Relaxed surfaces of Ti2IrGa3 (P63/mmc)

Miller indices refer to the conventional cell with roughly a = 4.3 Å, c = 11.5 Å. A slab's termination, or an adsorbate's site, needn't be the most stable one. Unless it was free, the lattice is the bulk crystal's, which may come from another functional.

A (11-20) slab with Cl added as an adsorbate (ClGa24Ir8Ti16, net moment 1 μB), relaxed in r2SCAN with the first 24 atoms held:
49
Lattice="7.4597 0 0 0 11.5048 0 0 0 21.1799" pbc="T T F"
Ga 1.232 2.876 5.827
Ga 6.226 8.629 5.827
Ga 6.091 0.291 5.979
Ga 6.091 5.462 5.979
Ga 1.367 6.043 5.979
Ga 1.367 11.214 5.979
Ti 3.642 1.552 6.208
Ir 6.113 2.876 6.215
Ti 3.642 4.2 6.208
Ti 3.816 7.305 6.21
Ir 1.345 8.629 6.214
Ti 3.816 9.953 6.21
Ti 7.438 1.533 8.109
Ti 7.438 4.219 8.109
Ti 0.02 7.285 8.109
Ti 0.02 9.972 8.109
Ir 2.43 2.876 8.24
Ir 5.027 8.629 8.242
Ga 2.484 0.316 8.313
Ga 4.903 2.876 8.335
Ga 2.484 5.436 8.313
Ga 4.974 6.068 8.314
Ga 2.554 8.629 8.335
Ga 4.974 11.19 8.314
Ga 6.236 0.321 10.342
Ga 1.179 2.879 10.344
Ga 6.238 5.434 10.342
Ir 6.169 2.877 10.433
Ga 1.249 6.085 10.385
Ir 1.303 8.628 10.444
Ga 6.299 8.629 10.36
Ga 1.247 11.172 10.384
Ti 3.711 1.532 10.572
Ti 3.717 4.222 10.568
Ti 3.762 7.3 10.555
Ti 3.763 9.959 10.551
Ti 7.377 1.54 12.473
Ir 2.384 2.869 12.462
Ti 7.375 4.21 12.472
Ir 5.065 8.627 12.464
Ga 5.097 5.991 12.634
Ti 0.113 7.297 12.564
Ti 0.112 9.958 12.564
Ga 5.098 11.264 12.633
Ga 2.358 0.289 12.71
Ga 2.359 5.449 12.706
Ga 4.973 2.874 12.84
Ga 2.533 8.638 12.807
Cl 6.708 8.627 14.457
